Relaxed structures from a DFT study of interstitial H in amorphous InGaZnO4 of low density (5.53 g/cm³)

They can include metastable forms and reference structures, such as a clean host or a free molecule. Learned potentials proposed many of the starting structures, and made any amorphous part.

A periodic cell (Ga24HIn24O96Zn24, charge +1), relaxed in r2SCAN:
169
Lattice="13.157 0 0 0 13.157 0 0 0 13.157" pbc="T T T"
O 10.566 9.602 0.104
O 0.27 9.668 0.075
Zn 3.581 12.935 0.244
In 6.961 12.003 0.399
O 6.811 1.522 0.483
O 8.525 4.493 0.482
O 2.627 4.715 0.516
In 5.132 8.566 0.478
O 3.539 1.667 0.665
Zn 5.243 2.721 0.665
In 2.192 10.26 0.826
O 10.758 6.734 0.879
Ga 10.467 12.67 0.914
Zn 9.441 8.24 1.048
In 6.901 5.947 1.231
Ga 12.016 9.976 1.238
In 8.604 2.283 1.309
O 0.749 6.415 1.485
O 3.352 8.683 1.509
Ga 0.005 2.444 1.603
O 5.742 4.274 1.748
O 3.718 11.654 1.712
In 10.195 4.9 1.833
H 4.724 11.505 1.846
O 11.471 3.008 1.888
O 11.666 11.665 1.949
O 9.817 0.656 2.169
Ga 1.944 5.249 2.205
O 6.223 11.566 2.228
Zn 12.308 7.02 2.345
O 5.921 7.665 2.252
O 0.851 0.97 2.371
Zn 2.576 1.942 2.365
O 1.266 3.54 2.623
O 1.123 10.638 2.604
O 8.329 6.205 2.723
O 11.816 8.873 2.701
O 8.973 8.993 2.816
O 9.016 3.428 3.045
O 3.448 5.792 3.151
O 4.019 2.812 3.342
Ga 4.765 4.494 3.29
In 0.13 12.39 3.271
Zn 10.674 2.261 3.431
O 11.455 5.568 3.393
In 3.938 7.969 3.369
Zn 3.39 11.917 3.648
In 7.425 8.015 3.755
Ga 10.45 9.411 3.875
Ga 6.403 12.355 3.871
O 4.735 0.051 4.132
O 7.859 0.248 4.104
O 1.886 7.909 4.067
Zn 9.806 12.777 4.082
Ga 1.609 9.747 4.186
In 8.085 4.962 4.341
O 3.473 10.057 4.312
O 1.846 12.533 4.581
Zn 1.326 3.209 4.728
O 5.86 5.034 4.705
O 9.994 10.979 4.747
Ga 4.385 1.721 4.791
O 5.536 8.251 4.833
O 12.003 12.98 4.797
Ga 12.195 4.816 4.884
O 10.114 1.459 5.038
O 0.912 5.136 5.029
O 12.505 2.915 5.073
O 0.307 10.304 5.286
O 6.424 11.185 5.303
O 8.125 6.841 5.394
O 10.87 8.508 5.438
In 8.073 1.763 5.493
O 2.645 1.996 5.51
Ga 1.732 6.756 5.497
O 5.881 2.212 5.647
Zn 4.95 10.001 5.611
Zn 5.351 6.651 5.836
Ga 11.803 1.349 5.967
O 8.201 3.774 5.973
Ga 1.941 0.378 6.079
Zn 12.724 11.805 6.244
O 11.374 5.577 6.318
O 3.41 6.531 6.253
Zn 12.56 8.971 6.308
In 9.848 7.065 6.566
Zn 9.993 10.428 6.617
In 6.248 3.952 6.716
O 0.564 7.531 6.678
Zn 7.081 12.115 6.819
O 0.301 0.386 6.939
O 8.041 0.692 7.269
O 4.482 10.285 7.513
O 5.803 5.843 7.615
O 11.831 10.636 7.554
O 11.062 1.426 7.706
O 2.838 13.039 7.65
In 12.868 5.974 7.797
O 9.497 8.842 7.78
O 8.554 11.29 7.816
O 6.826 8.432 7.967
O 8.85 5.913 8.177
Ga 4.217 11.975 8.247
O 5.827 12.811 8.203
In 3.475 6.143 8.282
Zn 9.51 0.006 8.401
O 6.416 2.904 8.429
Ga 7.218 6.677 8.533
O 0.694 2.614 8.574
O 1.485 5.743 8.712
O 11.356 7.107 8.688
Ga 5.243 9.111 8.702
Ga 8.098 9.74 8.703
Ga 6.864 1.134 8.755
Ga 11.991 2.617 8.763
O 11.647 4.422 8.897
In 1.433 0.752 9.041
O 3.714 4.277 9.12
Ga 10.337 5.653 9.246
Zn 10.834 8.859 9.202
Zn 12.22 11.48 9.282
Zn 1.777 3.98 9.429
O 4.011 7.904 9.362
O 8.433 0.968 9.945
O 10.487 12.237 9.915
O 6.321 9.92 9.989
O 3.77 11.695 10.04
In 5.308 3.513 10.103
O 0.525 12.405 10.184
O 7.137 6.816 10.367
O 9.01 9.5 10.395
O 5.8 1.439 10.458
O 11.845 2.015 10.503
O 11.839 9.858 10.527
O 2.703 1.326 10.685
O 1.542 9.308 10.656
Zn 4.34 0.299 10.834
Zn 2.015 11.229 10.808
Ga 3.031 8.244 10.93
O 10.03 5.887 11.046
In 10.352 0.785 11.136
O 7.127 3.871 11.08
O 1.229 4.048 11.29
Zn 5.141 10.776 11.337
In 7.431 8.603 11.445
Ga 13.108 8.975 11.539
In 7.513 1.902 11.627
In 10.192 10.835 11.603
Zn 12.593 3.217 11.738
O 2.77 6.604 11.707
O 12.751 7.192 11.703
In 8.123 5.487 11.754
O 4.429 3.727 12.065
O 3.906 9.409 12.063
In 2.465 2.699 12.287
Ga 11.291 6.242 12.339
Zn 0.318 13.124 12.322
O 5.229 12.442 12.384
O 11.537 12.735 12.523
O 9.396 1.916 12.554
Ga 3.981 5.466 12.613
In 0.97 5.774 12.567
O 1.952 12.011 12.683
O 12.203 4.725 12.812
O 6.558 9.925 12.834
O 5.408 6.538 12.921
O 0.479 1.937 12.987
O 8.082 7.324 13.017
O 8.978 12.07 12.988

A periodic cell (Ga24HIn24O96Zn24, charge +1), relaxed in HSE06:
169
Lattice="13.157 0 0 0 13.157 0 0 0 13.157" pbc="T T T"
O 10.549 9.611 0.112
O 0.255 9.69 0.102
Zn 3.608 12.933 0.247
In 6.968 11.906 0.396
O 6.801 1.591 0.46
O 8.527 4.5 0.472
O 2.625 4.728 0.513
In 5.11 8.547 0.452
Zn 5.233 2.751 0.646
O 3.532 1.672 0.652
O 10.746 6.71 0.871
In 2.153 10.295 0.881
Ga 10.456 12.68 0.912
Zn 9.436 8.227 1.044
In 6.888 5.949 1.205
Ga 11.987 9.991 1.25
In 8.582 2.296 1.287
O 0.747 6.413 1.486
O 3.353 8.736 1.498
Ga 0.006 2.458 1.602
O 5.725 4.301 1.739
O 3.709 11.677 1.731
In 10.18 4.895 1.837
O 11.475 3.021 1.887
H 4.701 11.513 1.859
O 11.667 11.688 1.946
O 9.794 0.67 2.152
Ga 1.945 5.254 2.2
O 5.903 7.671 2.228
O 6.224 11.584 2.229
Zn 2.578 1.965 2.349
Zn 12.292 7.012 2.334
O 0.842 0.985 2.372
O 1.27 3.547 2.617
O 8.289 6.189 2.71
O 11.788 8.873 2.696
O 1.11 10.659 2.652
O 8.956 8.967 2.825
O 8.998 3.433 3.017
O 3.446 5.811 3.14
Ga 4.759 4.513 3.281
In 3.935 7.989 3.345
In 0.132 12.421 3.281
Zn 10.633 2.243 3.394
O 4.011 2.836 3.352
O 11.436 5.562 3.392
In 7.405 7.985 3.732
Zn 3.401 11.945 3.674
Ga 10.428 9.402 3.88
Ga 6.403 12.37 3.871
O 4.747 0.082 4.127
O 7.859 0.252 4.123
O 1.919 7.937 4.093
Zn 9.794 12.772 4.093
Ga 1.635 9.772 4.223
In 8.066 4.953 4.325
O 3.491 10.079 4.309
O 1.847 12.561 4.586
Zn 1.326 3.229 4.743
O 5.862 5.028 4.694
O 9.987 10.972 4.743
Ga 4.393 1.745 4.792
O 5.529 8.233 4.811
O 12.012 12.984 4.808
Ga 12.191 4.828 4.885
O 10.115 1.461 5.027
O 0.905 5.159 5.007
O 12.512 2.937 5.105
O 6.412 11.208 5.304
O 8.144 6.832 5.36
O 0.372 10.309 5.363
In 8.08 1.756 5.506
O 2.656 2.01 5.517
Ga 1.735 6.763 5.499
O 10.868 8.527 5.452
Zn 4.968 9.991 5.605
O 5.888 2.225 5.651
Zn 5.332 6.63 5.82
O 8.201 3.766 5.946
Ga 11.8 1.361 5.957
Ga 1.95 0.396 6.088
O 11.381 5.618 6.31
O 3.405 6.513 6.259
Zn 12.568 8.981 6.323
Zn 12.75 11.819 6.263
In 9.839 7.069 6.546
Zn 10.008 10.415 6.623
In 6.271 3.947 6.718
O 0.567 7.529 6.679
Zn 7.078 12.108 6.835
O 0.319 0.396 6.945
O 8.036 0.689 7.273
O 4.5 10.276 7.517
O 5.828 5.829 7.597
O 11.829 10.656 7.564
O 11.072 1.42 7.696
O 2.847 13.035 7.654
In 12.864 5.99 7.796
O 9.509 8.821 7.793
O 8.553 11.27 7.816
O 6.835 8.419 7.972
O 8.872 5.922 8.165
Ga 4.221 11.964 8.243
O 5.822 12.812 8.215
In 3.466 6.129 8.274
Zn 9.497 -0.001 8.416
O 6.415 2.902 8.428
Ga 7.232 6.665 8.523
O 0.696 2.58 8.621
O 1.486 5.71 8.664
O 11.388 7.095 8.746
Ga 5.249 9.091 8.7
Ga 8.107 9.723 8.704
Ga 6.862 1.137 8.756
Ga 11.992 2.608 8.759
O 11.648 4.411 8.847
In 1.452 0.732 9.048
O 3.73 4.29 9.131
Ga 10.352 5.639 9.236
Zn 10.829 8.837 9.233
O 3.997 7.891 9.332
Zn 12.209 11.473 9.308
Zn 1.783 3.972 9.426
O 8.425 0.968 9.947
O 10.474 12.234 9.945
O 6.33 9.894 9.982
O 3.774 11.69 10.035
In 5.316 3.515 10.098
O 0.532 12.403 10.188
O 7.162 6.801 10.355
O 9.004 9.496 10.405
O 5.801 1.451 10.454
O 11.793 2.049 10.503
O 11.833 9.856 10.555
O 2.71 1.3 10.697
O 1.541 9.305 10.687
Zn 4.363 0.287 10.822
Zn 2.021 11.227 10.822
Ga 3.027 8.229 10.909
O 10.046 5.844 11.041
In 10.347 0.789 11.139
O 7.126 3.874 11.075
O 1.25 4.044 11.294
Zn 5.146 10.763 11.317
In 7.429 8.579 11.433
In 7.508 1.91 11.619
Ga 13.108 8.982 11.569
In 10.179 10.83 11.611
Zn 12.616 3.209 11.732
In 8.142 5.473 11.743
O 2.757 6.598 11.696
O 12.753 7.203 11.742
O 4.416 3.731 12.048
O 3.96 9.359 12.008
In 2.471 2.686 12.271
Ga 11.298 6.226 12.336
Zn 0.318 13.12 12.338
O 5.254 12.416 12.385
O 11.526 12.755 12.529
O 9.375 1.891 12.551
Ga 3.968 5.463 12.595
In 0.972 5.77 12.572
O 1.958 12 12.702
O 12.229 4.727 12.796
O 6.57 9.879 12.837
O 5.392 6.532 12.911
O 0.488 1.939 12.991
O 8.078 7.304 12.997
O 8.97 12.043 13.003

A periodic cell (Ga24HIn24O96Zn24, charge +1), relaxed in r2SCAN:
169
Lattice="13.157 0 0 0 13.157 0 0 0 13.157" pbc="T T T"
O 0.318 9.681 0.123
O 10.611 9.618 0.16
In 6.994 12.086 0.341
Zn 3.621 12.903 0.339
O 6.855 1.485 0.508
O 8.542 4.498 0.513
O 2.66 4.72 0.549
In 5.147 8.586 0.51
O 3.576 1.661 0.691
Zn 5.278 2.71 0.694
O 10.782 6.739 0.914
In 2.238 10.297 0.904
Ga 10.511 12.67 0.958
Zn 9.476 8.256 1.089
In 8.644 2.277 1.348
In 6.921 5.957 1.266
Ga 12.073 9.979 1.297
O 0.77 6.408 1.521
O 3.347 8.631 1.512
Ga 0.03 2.456 1.632
O 3.773 11.585 1.709
O 5.778 4.265 1.777
O 11.493 3.015 1.919
In 10.214 4.905 1.863
H 5.263 11.556 2.035
O 11.697 11.668 1.999
O 9.855 0.657 2.209
Ga 1.976 5.254 2.236
O 5.949 7.689 2.281
O 6.267 11.669 2.256
O 0.871 0.981 2.405
Zn 2.603 1.942 2.384
Zn 12.333 7.018 2.382
O 1.297 3.543 2.652
O 11.83 8.866 2.746
O 1.097 10.607 2.66
O 8.347 6.205 2.759
O 8.988 9.001 2.858
O 9.045 3.428 3.081
O 3.481 5.79 3.185
Ga 4.796 4.491 3.318
In 0.164 12.399 3.306
O 4.048 2.81 3.367
O 11.471 5.569 3.429
In 3.955 7.974 3.388
Zn 10.715 2.28 3.479
Zn 3.41 11.909 3.568
In 7.449 8.006 3.797
Ga 10.466 9.412 3.918
Ga 6.414 12.417 3.986
O 7.892 0.27 4.124
O 1.91 7.911 4.111
Zn 9.858 12.781 4.118
O 4.74 0.052 4.166
Ga 1.642 9.753 4.242
O 3.508 10.055 4.326
In 8.116 4.961 4.378
O 1.899 12.519 4.584
Zn 1.345 3.206 4.749
O 5.888 5.031 4.737
Ga 4.403 1.73 4.824
O 10.007 10.981 4.788
O 12.028 12.969 4.832
Ga 12.217 4.819 4.917
O 5.558 8.249 4.867
O 10.147 1.457 5.076
O 12.52 2.911 5.09
O 0.933 5.131 5.059
O 6.451 11.188 5.346
O 8.161 6.838 5.431
O 0.378 10.3 5.386
In 8.114 1.767 5.541
O 2.664 1.994 5.533
Ga 1.755 6.75 5.53
O 10.893 8.519 5.487
Zn 4.962 10.001 5.639
O 5.908 2.205 5.676
Zn 5.367 6.648 5.869
Ga 11.841 1.343 6.003
O 8.227 3.776 6.013
Ga 1.979 0.358 6.086
O 3.432 6.516 6.285
Zn 12.749 11.803 6.29
O 11.397 5.572 6.354
Zn 12.589 8.964 6.355
In 9.876 7.065 6.613
In 6.269 3.951 6.747
O 0.585 7.515 6.714
Zn 10.02 10.422 6.66
O 0.337 0.392 6.948
Zn 7.11 12.1 6.884
O 8.071 0.685 7.307
O 4.52 10.29 7.545
O 5.831 5.843 7.649
O 11.849 10.639 7.598
O 11.095 1.415 7.742
O 2.87 13.038 7.665
In 12.892 5.962 7.836
O 9.527 8.839 7.832
O 8.587 11.287 7.864
O 6.858 8.435 8
O 8.872 5.912 8.22
O 5.854 12.814 8.245
In 3.495 6.14 8.315
Ga 4.242 11.978 8.278
Zn 9.545 0.006 8.442
O 6.443 2.902 8.459
O 0.714 2.617 8.599
Ga 7.241 6.681 8.574
O 11.381 7.102 8.722
Ga 5.276 9.111 8.734
Ga 6.894 1.136 8.795
Ga 12.014 2.615 8.801
O 1.509 5.738 8.754
Ga 8.13 9.737 8.755
O 11.665 4.417 8.934
In 1.465 0.756 9.055
O 3.741 4.27 9.142
Zn 10.872 8.856 9.247
Ga 10.359 5.652 9.288
Zn 12.249 11.481 9.321
O 4.038 7.905 9.379
Zn 1.805 3.971 9.464
O 8.469 0.978 9.979
O 6.356 9.929 10.019
O 10.516 12.236 9.962
In 5.331 3.516 10.132
O 3.792 11.71 10.069
O 0.557 12.411 10.195
O 7.165 6.843 10.407
O 9.041 9.507 10.448
O 5.838 1.449 10.499
O 11.871 2.018 10.541
O 11.878 9.857 10.57
O 2.736 1.358 10.687
O 1.58 9.311 10.695
Zn 2.04 11.237 10.846
Zn 4.357 0.321 10.869
Ga 3.065 8.239 10.954
O 7.156 3.899 11.098
O 10.059 5.896 11.087
In 10.386 0.784 11.18
O 1.261 4.05 11.324
Zn 5.16 10.79 11.354
In 7.45 8.629 11.499
In 7.559 1.942 11.648
Ga 13.153 8.985 11.591
In 10.238 10.831 11.648
O 2.804 6.596 11.726
O 12.785 7.202 11.747
Zn 12.624 3.224 11.77
In 8.146 5.514 11.792
O 4.465 3.728 12.1
O 3.979 9.39 12.059
In 2.498 2.697 12.317
Ga 11.325 6.25 12.376
O 5.252 12.464 12.389
Zn 0.355 13.132 12.369
O 9.431 1.932 12.588
Ga 4.015 5.47 12.646
In 1.004 5.777 12.6
O 11.575 12.743 12.566
O 1.974 12.032 12.697
O 12.234 4.731 12.844
O 6.592 9.968 12.893
O 0.51 1.948 13.022
O 5.439 6.545 12.958
O 9.019 12.085 13.025
O 8.108 7.344 13.061

A periodic cell (Ga24HIn24O96Zn24, charge +1), relaxed in HSE06:
169
Lattice="13.157 0 0 0 13.157 0 0 0 13.157" pbc="T T T"
O 10.596 9.627 0.165
O 0.308 9.706 0.15
In 7 11.978 0.332
Zn 3.644 12.903 0.337
O 6.845 1.555 0.488
O 8.546 4.503 0.506
O 2.658 4.734 0.544
In 5.125 8.565 0.49
O 3.57 1.667 0.679
Zn 5.27 2.738 0.676
O 10.77 6.715 0.908
In 2.209 10.336 0.959
Ga 10.5 12.682 0.956
Zn 9.471 8.244 1.082
In 6.908 5.957 1.243
In 8.623 2.293 1.322
Ga 12.046 9.994 1.305
O 0.768 6.408 1.52
O 3.348 8.681 1.508
Ga 0.028 2.475 1.632
O 3.76 11.61 1.725
O 5.759 4.291 1.771
O 11.494 3.03 1.918
In 10.195 4.905 1.874
H 5.264 11.583 2.044
O 11.699 11.691 1.992
O 9.83 0.672 2.191
Ga 1.976 5.26 2.231
O 5.933 7.69 2.261
O 6.261 11.691 2.252
O 0.858 0.997 2.403
Zn 2.603 1.966 2.367
Zn 12.319 7.011 2.372
O 1.299 3.552 2.646
O 8.31 6.186 2.747
O 11.804 8.868 2.74
O 1.087 10.629 2.708
O 8.971 8.974 2.866
O 9.024 3.432 3.056
O 3.477 5.809 3.174
Ga 4.787 4.509 3.31
In 0.166 12.429 3.31
Zn 10.672 2.261 3.442
O 4.037 2.833 3.378
O 11.455 5.564 3.43
In 3.952 7.994 3.37
Zn 3.419 11.934 3.59
In 7.43 7.978 3.775
Ga 10.445 9.402 3.92
Ga 6.416 12.432 3.99
O 7.896 0.271 4.147
O 1.942 7.939 4.138
Zn 9.854 12.776 4.132
O 4.752 0.081 4.162
Ga 1.668 9.778 4.278
O 3.525 10.076 4.325
In 8.092 4.951 4.364
O 1.898 12.551 4.585
O 5.887 5.024 4.727
Ga 4.41 1.753 4.825
Zn 1.349 3.227 4.766
O 5.553 8.233 4.848
O 9.998 10.971 4.783
O 12.029 12.971 4.833
Ga 12.216 4.83 4.92
O 0.928 5.154 5.04
O 10.151 1.462 5.068
O 12.532 2.933 5.124
O 6.439 11.21 5.348
O 8.178 6.83 5.398
O 2.676 2.008 5.545
Ga 1.758 6.758 5.535
O 10.893 8.534 5.498
O 0.451 10.306 5.468
In 8.123 1.759 5.556
Zn 4.979 9.992 5.635
O 5.915 2.216 5.679
Zn 5.35 6.629 5.854
Ga 11.845 1.353 5.995
O 8.225 3.768 5.988
Ga 1.985 0.377 6.092
O 11.405 5.611 6.348
O 3.428 6.501 6.293
Zn 12.77 11.815 6.299
Zn 12.599 8.976 6.367
In 9.868 7.068 6.591
In 6.288 3.944 6.749
O 0.587 7.514 6.717
Zn 10.033 10.408 6.665
O 0.347 0.407 6.94
Zn 7.105 12.091 6.902
O 8.065 0.68 7.311
O 5.857 5.828 7.631
O 4.538 10.282 7.551
O 11.843 10.662 7.6
O 11.103 1.409 7.732
O 2.869 13.03 7.668
In 12.888 5.978 7.836
O 9.541 8.817 7.845
O 8.584 11.264 7.866
O 6.867 8.42 8.009
O 8.896 5.92 8.208
In 3.487 6.127 8.309
Ga 4.241 11.968 8.274
O 5.845 12.817 8.255
Zn 9.534 0 8.455
O 6.443 2.901 8.459
O 0.716 2.582 8.642
Ga 7.256 6.665 8.564
O 1.511 5.702 8.704
Ga 5.282 9.091 8.733
Ga 6.891 1.137 8.795
Ga 12.015 2.605 8.795
O 11.416 7.09 8.783
Ga 8.14 9.717 8.756
O 11.666 4.407 8.885
In 1.482 0.737 9.063
O 3.76 4.285 9.154
Ga 10.375 5.638 9.278
Zn 10.866 8.831 9.28
Zn 12.238 11.473 9.339
O 4.024 7.893 9.352
Zn 1.815 3.962 9.458
O 8.459 0.972 9.982
O 6.364 9.901 10.016
O 10.504 12.232 9.991
In 5.343 3.519 10.129
O 3.793 11.706 10.064
O 0.563 12.407 10.187
O 7.189 6.821 10.396
O 5.838 1.46 10.494
O 11.821 2.053 10.539
O 9.034 9.498 10.459
O 11.873 9.854 10.596
O 2.743 1.336 10.697
O 1.58 9.309 10.726
Zn 4.377 0.31 10.857
Ga 3.061 8.226 10.937
Zn 2.038 11.239 10.857
O 7.157 3.896 11.099
O 10.075 5.853 11.083
In 10.383 0.788 11.181
O 1.284 4.046 11.325
Zn 5.158 10.777 11.33
In 7.446 8.599 11.486
In 7.552 1.941 11.642
Ga 13.154 8.993 11.623
O 2.792 6.593 11.717
In 10.226 10.824 11.652
Zn 12.649 3.217 11.76
In 8.167 5.496 11.783
O 12.787 7.215 11.787
O 4.031 9.341 12.009
O 4.454 3.734 12.083
In 2.505 2.687 12.302
Ga 11.332 6.234 12.374
O 5.282 12.437 12.388
Zn 0.354 13.132 12.401
O 9.411 1.908 12.582
Ga 4.003 5.468 12.629
In 1.007 5.775 12.602
O 11.564 12.767 12.573
O 1.975 12.026 12.713
O 12.263 4.734 12.826
O 6.605 9.917 12.899
O 0.519 1.954 13.027
O 5.424 6.54 12.95
O 8.105 7.322 13.04
O 9.011 12.057 13.038

A periodic cell (Ga24HIn24O96Zn24, charge +1), relaxed in r2SCAN:
169
Lattice="13.157 0 0 0 13.157 0 0 0 13.157" pbc="T T T"
O 10.579 9.588 0.11
O 0.285 9.676 0.103
Zn 3.652 12.925 0.256
In 7.002 12.012 0.413
O 6.83 1.52 0.49
O 8.52 4.5 0.504
O 2.641 4.712 0.543
In 5.154 8.586 0.516
O 3.544 1.66 0.649
Zn 5.257 2.715 0.673
In 2.228 10.252 0.829
O 10.765 6.736 0.901
Ga 10.486 12.681 0.977
Zn 9.443 8.238 1.058
In 8.608 2.298 1.325
In 6.907 5.947 1.251
Ga 12.021 9.959 1.253
O 0.753 6.374 1.531
O 3.369 8.671 1.543
Ga 13.133 2.543 1.607
O 3.783 11.634 1.715
O 5.75 4.271 1.762
O 11.441 3.055 1.923
In 10.155 4.935 1.885
H 4.786 11.492 1.866
O 11.645 11.622 2.007
O 0.739 0.837 2.06
O 9.814 0.672 2.215
Ga 1.955 5.214 2.24
Zn 2.543 1.901 2.318
O 5.938 7.664 2.28
O 6.287 11.577 2.252
Zn 12.316 7.011 2.373
O 1.169 10.656 2.611
O 1.281 3.475 2.671
O 8.338 6.202 2.748
O 11.838 8.865 2.721
O 8.986 8.991 2.824
O 8.985 3.432 3.075
O 3.454 5.767 3.182
O 4.015 2.774 3.311
Ga 4.768 4.463 3.303
In 0.12 12.371 3.291
Zn 10.644 2.267 3.443
O 11.452 5.575 3.424
In 3.955 7.951 3.396
Zn 3.416 11.927 3.641
In 7.438 8.03 3.779
Ga 10.461 9.412 3.886
Ga 6.448 12.347 3.908
O 1.909 7.92 4.086
Zn 9.839 12.787 4.132
O 4.777 0.035 4.167
O 7.898 0.239 4.174
Ga 1.635 9.75 4.185
O 3.484 10.091 4.343
In 8.07 4.966 4.375
O 1.888 12.756 4.443
O 5.853 5.031 4.719
Ga 4.415 1.718 4.781
Zn 1.379 3.251 4.826
O 9.985 10.968 4.763
O 11.972 12.992 4.777
Ga 12.211 4.823 4.902
O 5.542 8.262 4.852
O 0.932 5.169 5.022
O 10.139 1.512 5.079
O 12.559 2.937 5.11
O 0.357 10.385 5.277
O 6.463 11.171 5.337
O 8.125 6.854 5.416
O 10.897 8.5 5.437
In 8.097 1.78 5.535
Ga 1.744 6.783 5.529
O 2.718 2.066 5.574
O 5.912 2.232 5.623
Zn 4.963 10.016 5.636
Zn 5.368 6.656 5.851
Ga 11.836 1.372 5.976
O 8.205 3.796 6.017
Ga 1.981 0.429 6.052
O 11.39 5.587 6.334
O 3.426 6.567 6.276
Zn 12.576 9.035 6.295
Zn 12.722 11.854 6.263
In 9.864 7.073 6.575
Zn 9.979 10.438 6.631
In 6.238 3.949 6.737
O 0.56 7.575 6.679
O 0.321 0.443 6.856
Zn 7.107 12.122 6.852
O 8.063 0.694 7.299
O 4.488 10.293 7.537
O 11.817 10.649 7.508
O 5.815 5.851 7.628
O 2.87 13.052 7.606
O 11.091 1.406 7.724
In 12.879 6.007 7.805
O 9.502 8.844 7.789
O 8.577 11.303 7.869
O 6.828 8.438 7.992
O 8.867 5.921 8.192
O 5.842 12.807 8.236
In 3.508 6.167 8.306
Ga 4.218 11.987 8.265
O 6.411 2.888 8.438
Zn 9.544 0.04 8.463
Ga 7.233 6.68 8.547
O 0.713 2.618 8.564
O 1.513 5.744 8.666
O 11.363 7.106 8.713
Ga 5.247 9.123 8.727
Ga 8.102 9.74 8.718
Ga 6.889 1.127 8.787
Ga 12.007 2.623 8.762
O 11.672 4.43 8.895
In 1.465 0.761 9.025
O 3.748 4.302 9.141
Zn 10.806 8.831 9.244
Ga 10.352 5.643 9.26
Zn 12.217 11.437 9.256
Zn 1.804 3.986 9.4
O 4.021 7.923 9.408
O 0.618 12.284 9.89
O 8.469 0.961 9.966
O 6.325 9.92 10.019
O 10.53 12.238 10.007
In 5.332 3.515 10.123
O 3.775 11.715 10.068
O 7.142 6.807 10.381
O 9.01 9.473 10.409
O 5.834 1.448 10.489
O 11.846 2.068 10.504
O 11.834 9.843 10.54
O 2.751 1.371 10.652
O 1.56 9.342 10.713
Zn 4.365 0.313 10.833
Zn 1.969 11.31 10.844
Ga 3.042 8.28 10.975
O 7.164 3.868 11.08
O 10.051 5.884 11.063
In 10.464 0.781 11.234
O 1.275 4.106 11.262
Zn 5.144 10.791 11.35
In 7.418 8.591 11.462
In 7.564 1.901 11.633
Ga 13.119 8.991 11.56
In 10.179 10.805 11.613
Zn 12.637 3.277 11.688
O 12.766 7.209 11.737
In 8.142 5.486 11.769
O 2.788 6.639 11.758
O 4.46 3.752 12.087
O 3.91 9.445 12.123
In 2.5 2.733 12.255
Ga 11.309 6.246 12.362
O 5.279 12.452 12.39
O 9.426 1.927 12.584
Ga 3.995 5.485 12.646
In 0.991 5.79 12.592
O 11.661 12.884 12.703
O 12.239 4.741 12.82
O 1.954 12.056 12.76
O 5.421 6.559 12.948
O 6.588 9.929 12.863
O 0.524 2.125 13.014
O 8.091 7.32 13.031
O 9.034 12.077 13.005
Zn 0.411 0.102 13.091
